Relaxed structures from a DFT study of the rock-salt TiN(001) / fcc Al(111) junction

They can include metastable forms and reference structures, such as a clean host or a free molecule. Learned potentials proposed many of the starting structures, and made any amorphous part.

The stack (58 Al, 49 N and 49 Ti atoms), relaxed in r2SCAN under constraints:
156
Lattice="5.8172 0 0 0 14.8202 0 0 0 34" pbc="T T F"
N 0 0 6.5
N 2.909 0 6.5
Ti 1.454 1.482 6.5
Ti 4.363 1.482 6.5
N 0 2.964 6.5
N 2.909 2.964 6.5
Ti 1.454 4.446 6.5
Ti 4.363 4.446 6.5
N 0 5.928 6.5
N 2.909 5.928 6.5
Ti 1.454 7.41 6.5
Ti 4.363 7.41 6.5
N 0 8.892 6.5
N 2.909 8.892 6.5
Ti 1.454 10.374 6.5
Ti 4.363 10.374 6.5
N 0 11.856 6.5
N 2.909 11.856 6.5
Ti 1.454 13.338 6.5
Ti 4.363 13.338 6.5
Ti 0 0 8.634
Ti 2.909 0 8.634
N 1.454 1.482 8.634
N 4.363 1.482 8.634
Ti 0 2.964 8.634
Ti 2.909 2.964 8.634
N 1.454 4.446 8.634
N 4.363 4.446 8.634
Ti 0 5.928 8.634
Ti 2.909 5.928 8.634
N 1.454 7.41 8.634
N 4.363 7.41 8.634
Ti 0 8.892 8.634
Ti 2.909 8.892 8.634
N 1.454 10.374 8.634
N 4.363 10.374 8.634
Ti 0 11.856 8.634
Ti 2.909 11.856 8.634
N 1.454 13.338 8.634
N 4.363 13.338 8.634
Ti 4.367 10.368 10.723
N 0.003 -0.001 10.771
Ti 1.459 1.477 10.755
Ti 4.362 1.475 10.766
N 0.002 2.964 10.771
N 2.911 2.964 10.77
Ti 1.457 4.448 10.767
Ti 4.364 4.454 10.78
N 0.001 5.93 10.777
N 2.91 5.931 10.777
Ti 1.456 7.41 10.795
Ti 4.36 7.418 10.777
N 0 8.89 10.775
N 2.908 8.895 10.778
Ti 1.448 10.368 10.797
N 0.002 11.85 10.778
N 2.904 11.856 10.766
Ti 1.45 13.34 10.788
Ti 4.37 13.331 10.793
N 2.911 14.814 10.776
N 4.357 10.383 12.82
Ti 2.933 11.82 12.814
N 1.459 1.467 12.902
N 4.369 1.469 12.902
Ti 0.008 2.957 12.923
Ti 2.912 2.959 12.918
N 1.457 4.447 12.901
N 4.367 4.446 12.902
Ti 0.004 5.931 12.931
Ti 2.907 5.929 12.929
N 1.458 7.433 12.907
N 4.363 7.425 12.905
N 1.463 10.38 12.933
N 1.46 13.313 12.912
N 4.363 13.31 12.92
Ti 0.004 14.789 12.915
Ti 2.914 14.802 12.933
Ti 2.931 8.944 12.991
Ti 5.798 8.94 12.955
Ti 5.799 11.812 13.002
Ti 1.462 1.444 15.012
Ti 4.365 1.446 14.999
N 0.004 2.956 14.995
N 2.916 2.957 14.993
Ti 1.46 4.455 14.995
Ti 4.368 4.473 14.981
Ti 1.457 7.347 14.969
Ti 4.363 7.47 14.98
N 0.02 8.867 15.036
N 2.887 8.894 15.036
Ti 1.388 10.317 15.02
N 0.007 11.856 15.04
Ti 4.424 13.332 15.009
Ti 1.476 13.369 15.007
N 0.009 14.794 15.026
N 2.932 14.795 15.048
N 2.926 5.934 15.075
N 5.808 5.932 15.074
Al 0.01 2.926 16.98
Al 2.916 2.934 16.981
Al 5.783 8.945 16.985
Al 2.965 9.033 16.952
Al 5.728 11.784 16.964
Al 2.881 11.869 17.007
Al 0.003 6.011 17.119
Al 2.908 6.018 17.118
Al 0.019 14.736 17.113
Al 2.925 14.732 17.094
Al 4.353 10.448 19.105
Al 1.437 10.462 19.183
Al 1.451 0.602 19.432
Al 4.363 0.602 19.424
Al 4.357 5.496 19.446
Al 2.896 7.961 19.427
Al 0.001 12.959 19.439
Al 1.45 5.491 19.461
Al 5.814 7.942 19.462
Al 2.904 12.973 19.451
Al 2.903 3.069 19.581
Al 5.808 3.068 19.582
Al 2.901 9.674 21.626
Al 5.796 9.671 21.642
Al 1.451 7.189 21.723
Al 4.347 7.184 21.718
Al 1.443 12.078 21.665
Al 4.354 12.073 21.665
Al 2.903 14.589 21.72
Al 5.805 14.582 21.717
Al 1.445 2.224 21.76
Al 4.354 2.226 21.76
Al 2.899 4.744 21.75
Al 5.807 4.746 21.75
Al 2.898 1.43 23.964
Al 5.807 1.43 23.964
Al 1.444 3.9 23.964
Al 4.353 3.9 23.964
Al 2.898 6.37 23.964
Al 5.807 6.37 23.964
Al 1.444 8.84 23.964
Al 4.353 8.84 23.964
Al 2.898 11.31 23.964
Al 5.807 11.31 23.964
Al 1.444 13.78 23.964
Al 4.353 13.78 23.964
Al 1.444 0.613 26.236
Al 4.353 0.613 26.236
Al 2.898 3.083 26.236
Al 5.807 3.083 26.236
Al 1.444 5.553 26.236
Al 4.353 5.553 26.236
Al 2.898 8.023 26.236
Al 5.807 8.023 26.236
Al 1.444 10.493 26.236
Al 4.353 10.493 26.236
Al 2.898 12.963 26.236
Al 5.807 12.963 26.236

The stack (60 Al, 50 N and 50 Ti atoms), relaxed in r2SCAN under constraints:
160
Lattice="5.8172 0 0 0 14.8202 0 0 0 34" pbc="T T F"
N 0 0 6.5
N 2.909 0 6.5
Ti 1.454 1.482 6.5
Ti 4.363 1.482 6.5
N 0 2.964 6.5
N 2.909 2.964 6.5
Ti 1.454 4.446 6.5
Ti 4.363 4.446 6.5
N 0 5.928 6.5
N 2.909 5.928 6.5
Ti 1.454 7.41 6.5
Ti 4.363 7.41 6.5
N 0 8.892 6.5
N 2.909 8.892 6.5
Ti 1.454 10.374 6.5
Ti 4.363 10.374 6.5
N 0 11.856 6.5
N 2.909 11.856 6.5
Ti 1.454 13.338 6.5
Ti 4.363 13.338 6.5
Ti 0 0 8.634
Ti 2.909 0 8.634
N 1.454 1.482 8.634
N 4.363 1.482 8.634
Ti 0 2.964 8.634
Ti 2.909 2.964 8.634
N 1.454 4.446 8.634
N 4.363 4.446 8.634
Ti 0 5.928 8.634
Ti 2.909 5.928 8.634
N 1.454 7.41 8.634
N 4.363 7.41 8.634
Ti 0 8.892 8.634
Ti 2.909 8.892 8.634
N 1.454 10.374 8.634
N 4.363 10.374 8.634
Ti 0 11.856 8.634
Ti 2.909 11.856 8.634
N 1.454 13.338 8.634
N 4.363 13.338 8.634
N 0 0.003 10.78
N 2.909 0.003 10.78
Ti 1.454 1.483 10.783
Ti 4.363 1.483 10.783
N 0 2.964 10.782
N 2.909 2.964 10.782
Ti 1.454 4.446 10.785
Ti 4.363 4.446 10.785
N 0 5.926 10.78
N 2.909 5.926 10.78
Ti 1.454 7.407 10.774
Ti 4.363 7.407 10.774
N 0 8.893 10.758
N 2.909 8.893 10.758
Ti 1.454 10.375 10.755
Ti 4.363 10.375 10.755
N 0 11.857 10.757
N 2.909 11.857 10.757
Ti 1.454 13.342 10.777
Ti 4.363 13.342 10.777
Ti 0 0 12.947
Ti 2.909 0 12.947
N 1.454 1.479 12.916
N 4.363 1.479 12.916
Ti 0 2.963 12.948
Ti 2.908 2.963 12.948
N 1.454 4.45 12.917
N 4.363 4.45 12.917
Ti 0 5.933 12.946
Ti 2.909 5.933 12.946
N 1.454 7.417 12.899
N 4.363 7.417 12.899
Ti 0 8.896 12.9
Ti 2.908 8.896 12.9
N 1.454 10.375 12.905
N 4.363 10.375 12.905
Ti 0 11.853 12.899
Ti 2.909 11.853 12.899
N 1.454 13.335 12.9
N 4.363 13.335 12.9
Ti 1.454 1.486 15.016
Ti 4.363 1.486 15.016
Ti 1.454 4.439 15.009
Ti 4.363 4.439 15.009
Ti 1.454 7.457 14.99
Ti 4.363 7.457 14.99
N 0 8.9 14.98
N 2.909 8.9 14.98
Ti 1.454 10.38 15.045
Ti 4.363 10.381 15.045
N 0 11.855 14.98
N 2.908 11.856 14.98
Ti 1.455 13.296 14.988
Ti 4.364 13.296 14.988
N 0 2.96 15.073
N 2.908 2.96 15.073
N 0 5.95 15.096
N 2.908 5.95 15.096
N 0 14.803 15.105
N 2.908 14.803 15.105
Al 2.907 3.009 17.142
Al 5.816 3.009 17.142
Al 2.908 5.806 17.149
Al 5.817 5.806 17.149
Al 0 0.156 17.179
Al 2.909 0.156 17.179
Al 0 10.353 17.735
Al 2.908 10.353 17.735
Al 1.455 8.024 17.818
Al 4.363 8.024 17.818
Al 1.454 12.712 17.795
Al 4.363 12.712 17.795
Al 1.459 4.526 19.527
Al 4.367 4.526 19.527
Al 0.002 2.086 19.753
Al 2.911 2.086 19.753
Al 1.453 14.516 19.84
Al 4.362 14.516 19.84
Al 0.001 6.953 19.907
Al 2.91 6.953 19.907
Al 1.456 9.554 20.047
Al 4.365 9.554 20.047
Al 0.001 12.004 20.007
Al 2.909 12.004 20.007
Al 0.003 3.784 22.03
Al 2.912 3.784 22.03
Al 1.456 1.334 22.137
Al 4.365 1.334 22.137
Al 1.457 6.18 22.144
Al 4.366 6.18 22.144
Al 0.003 8.668 22.196
Al 2.912 8.668 22.196
Al 1.455 11.202 22.227
Al 4.364 11.202 22.227
Al 0 13.696 22.159
Al 2.909 13.696 22.159
Al 0.001 0.49 24.429
Al 2.91 0.49 24.429
Al 1.456 2.96 24.429
Al 4.364 2.96 24.429
Al 0.001 5.43 24.429
Al 2.91 5.43 24.429
Al 1.456 7.9 24.429
Al 4.364 7.9 24.429
Al 0.001 10.37 24.429
Al 2.91 10.37 24.429
Al 1.456 12.84 24.429
Al 4.364 12.84 24.429
Al 0.001 2.142 26.7
Al 2.91 2.142 26.7
Al 1.456 4.612 26.7
Al 4.364 4.612 26.7
Al 0.001 7.083 26.7
Al 2.91 7.083 26.7
Al 1.456 9.553 26.7
Al 4.364 9.553 26.7
Al 0.001 12.023 26.7
Al 2.91 12.023 26.7
Al 1.456 14.493 26.7
Al 4.364 14.493 26.7

One of the parted halves (50 N and 50 Ti atoms), relaxed in r2SCAN with the first 40 atoms held:
100
Lattice="5.8172 0 0 0 14.8202 0 0 0 34" pbc="T T F"
N 0 0 6.5
N 2.909 0 6.5
Ti 1.454 1.482 6.5
Ti 4.363 1.482 6.5
N 0 2.964 6.5
N 2.909 2.964 6.5
Ti 1.454 4.446 6.5
Ti 4.363 4.446 6.5
N 0 5.928 6.5
N 2.909 5.928 6.5
Ti 1.454 7.41 6.5
Ti 4.363 7.41 6.5
N 0 8.892 6.5
N 2.909 8.892 6.5
Ti 1.454 10.374 6.5
Ti 4.363 10.374 6.5
N 0 11.856 6.5
N 2.909 11.856 6.5
Ti 1.454 13.338 6.5
Ti 4.363 13.338 6.5
Ti 0 0 8.634
Ti 2.909 0 8.634
N 1.454 1.482 8.634
N 4.363 1.482 8.634
Ti 0 2.964 8.634
Ti 2.909 2.964 8.634
N 1.454 4.446 8.634
N 4.363 4.446 8.634
Ti 0 5.928 8.634
Ti 2.909 5.928 8.634
N 1.454 7.41 8.634
N 4.363 7.41 8.634
Ti 0 8.892 8.634
Ti 2.909 8.892 8.634
N 1.454 10.374 8.634
N 4.363 10.374 8.634
Ti 0 11.856 8.634
Ti 2.909 11.856 8.634
N 1.454 13.338 8.634
N 4.363 13.338 8.634
N 0.002 0 10.764
N 2.91 0 10.764
Ti 1.456 1.482 10.797
Ti 4.365 1.482 10.797
N 0.001 2.964 10.764
N 2.909 2.964 10.764
Ti 1.455 4.447 10.798
Ti 4.363 4.446 10.797
N 0 5.928 10.765
N 2.909 5.928 10.765
Ti 1.455 7.41 10.798
Ti 4.364 7.41 10.797
N 0 8.892 10.765
N 2.909 8.892 10.765
Ti 1.455 10.374 10.798
Ti 4.363 10.374 10.797
N 0.001 11.856 10.764
N 2.91 11.856 10.765
Ti 1.456 13.338 10.797
Ti 4.364 13.338 10.797
Ti 0.002 0 12.903
Ti 2.911 0 12.903
N 1.456 1.482 12.907
N 4.364 1.482 12.907
Ti 0.001 2.964 12.903
Ti 2.91 2.964 12.903
N 1.455 4.446 12.908
N 4.363 4.446 12.908
Ti 0.001 5.928 12.905
Ti 2.909 5.928 12.904
N 1.455 7.41 12.907
N 4.364 7.41 12.908
Ti 0.002 8.892 12.904
Ti 2.909 8.892 12.903
N 1.456 10.375 12.907
N 4.364 10.374 12.908
Ti 0.002 11.857 12.903
Ti 2.911 11.857 12.903
N 1.456 13.339 12.907
N 4.365 13.338 12.907
Ti 1.455 1.482 14.919
Ti 4.364 1.483 14.918
Ti 1.454 4.445 14.919
Ti 4.362 4.445 14.919
Ti 1.455 7.41 14.918
Ti 4.363 7.411 14.919
Ti 1.457 10.375 14.918
Ti 4.366 10.374 14.918
Ti 1.457 13.339 14.919
Ti 4.365 13.338 14.918
N 0.002 0.001 15.103
N 2.91 0 15.103
N 0 2.964 15.104
N 2.909 2.964 15.104
N -0.001 5.928 15.103
N 2.909 5.928 15.103
N 0.002 8.893 15.103
N 2.91 8.893 15.102
N 0.002 11.857 15.102
N 2.911 11.857 15.102

One of the parted halves (60 Al atoms), relaxed in r2SCAN with the first 24 atoms held:
60
Lattice="5.8172 0 0 0 14.8202 0 0 0 34" pbc="T T F"
Al 2.907 1.357 24.036
Al 5.816 1.357 24.036
Al 1.453 3.827 24.036
Al 4.361 3.827 24.036
Al 2.907 6.297 24.036
Al 5.816 6.297 24.036
Al 1.453 8.767 24.036
Al 4.361 8.767 24.036
Al 2.907 11.237 24.036
Al 5.816 11.237 24.036
Al 1.453 13.707 24.036
Al 4.361 13.707 24.036
Al 1.453 0.54 26.308
Al 4.361 0.54 26.308
Al 2.907 3.01 26.308
Al 5.816 3.01 26.308
Al 1.453 5.48 26.308
Al 4.361 5.48 26.308
Al 2.907 7.95 26.308
Al 5.816 7.95 26.308
Al 1.453 10.42 26.308
Al 4.361 10.42 26.308
Al 2.907 12.89 26.308
Al 5.816 12.89 26.308
Al 2.907 1.313 17.146
Al 5.816 1.313 17.146
Al 1.453 3.783 17.146
Al 4.362 3.783 17.148
Al 0 6.253 17.147
Al 2.909 6.252 17.146
Al 1.453 8.723 17.145
Al 4.361 8.723 17.146
Al 2.907 11.194 17.146
Al 5.816 11.193 17.146
Al 1.453 13.663 17.146
Al 4.362 13.663 17.147
Al 1.453 0.505 19.471
Al 4.362 0.506 19.471
Al 2.906 2.975 19.471
Al 5.816 2.975 19.471
Al 1.454 5.446 19.47
Al 4.362 5.445 19.471
Al 2.908 7.915 19.471
Al 5.816 7.916 19.471
Al 1.453 10.386 19.471
Al 4.361 10.386 19.471
Al 2.907 12.855 19.47
Al 5.816 12.856 19.47
Al 1.453 2.165 21.756
Al 4.362 2.165 21.755
Al 2.907 4.635 21.756
Al 5.816 4.635 21.756
Al 1.453 7.105 21.755
Al 4.362 7.105 21.756
Al 2.907 9.575 21.756
Al 5.815 9.575 21.756
Al 1.452 12.046 21.755
Al 4.361 12.046 21.755
Al 2.907 14.516 21.755
Al 5.816 14.515 21.756
